Relaxed structures: Fm-3m GeTe(110) on F-43m TiNiSn(110)

1 cell of GeTe(110) on 1 of TiNiSn(110), with [1-10] along [1-10]; the film is strained by −0.9% and −0.9% in the plane and +0.6% along its normal. The learned potential PET-MAD placed the film on the substrate, for up to three pairs of terminations. DFT then relaxed up to 6 Å on each side of the interface, with the rest of the substrate held and the rest of the film rigid, and the same atoms of each slab alone.

The interface (11 Ge, 11 Ni, 11 Sn, 11 Te and 11 Ti atoms), relaxed in r2SCAN+rVV10:
55
Lattice="4.1671 0 0 0 5.8931 0 0 0 57.6" pbc="T T F"
Sn 0.001 2.871 6.625
Ni 2.085 4.353 6.901
Ti 0.001 5.792 6.913
Ni 0 1.463 8.849
Ti 2.086 2.945 8.817
Sn 2.084 0.012 8.888
Ti 0.001 0.003 10.946
Sn 0 2.948 10.925
Ni 2.084 4.418 10.943
Sn 2.084 0 13.009
Ni 0 1.473 13.009
Ti 2.084 2.947 13.009
Ti 0 0 15.093
Sn 0 2.947 15.093
Ni 2.084 4.42 15.093
Sn 2.084 0 17.176
Ni 0 1.473 17.176
Ti 2.084 2.947 17.176
Ti 0 0 19.26
Sn 0 2.947 19.26
Ni 2.084 4.42 19.26
Sn 2.084 0 21.343
Ni 0 1.473 21.343
Ti 2.084 2.947 21.343
Ti 4.166 0.007 23.42
Sn 4.166 2.954 23.419
Ni 2.083 4.429 23.429
Sn 2.082 0.031 25.492
Ni 4.166 1.48 25.496
Ti 2.082 2.982 25.497
Ni 2.082 4.44 27.537
Ti 4.165 0.052 27.616
Sn 4.165 2.931 27.591
Ge 2.081 2.928 29.528
Te 2.081 0.041 29.613
Te 4.162 2.986 31.951
Ge 4.162 5.764 32.075
Ge 2.079 2.92 33.934
Te 2.079 0.039 34.019
Ge 4.162 0.039 36.186
Te 4.162 2.985 36.186
Te 2.079 0.039 38.301
Ge 2.079 2.985 38.301
Ge 4.162 0.039 40.416
Te 4.162 2.985 40.416
Te 2.079 0.039 42.53
Ge 2.079 2.985 42.53
Ge 4.162 0.039 44.645
Te 4.162 2.985 44.645
Ge 2.08 3.152 46.602
Te 2.08 5.88 46.691
Te 4.165 2.916 48.879
Ge 0.001 0.086 49.127
Ge 2.084 3.136 50.725
Te 2.082 5.843 51.025

The strained slab of Fm-3m GeTe(110) alone (11 Ge and 11 Te atoms), relaxed in r2SCAN+rVV10:
22
Lattice="4.1671 0 0 0 5.8931 0 0 0 34.56" pbc="T T F"
Te 2.073 5.861 6.684
Ge 2.074 3.176 6.956
Ge 4.158 0.103 8.59
Te 4.157 2.936 8.811
Te 2.072 0.01 10.974
Ge 2.072 3.18 11.093
Ge 4.155 0.042 13.055
Te 4.155 2.989 13.055
Te 2.072 0.042 15.17
Ge 2.072 2.989 15.17
Ge 4.155 0.042 17.284
Te 4.155 2.989 17.284
Te 2.072 0.042 19.399
Ge 2.072 2.989 19.399
Ge 4.155 0.042 21.514
Te 4.155 2.989 21.514
Ge 2.073 3.156 23.471
Te 2.073 5.884 23.559
Te 4.158 2.92 25.747
Ge 4.161 0.09 25.996
Ge 2.077 3.139 27.594
Te 2.075 5.847 27.894
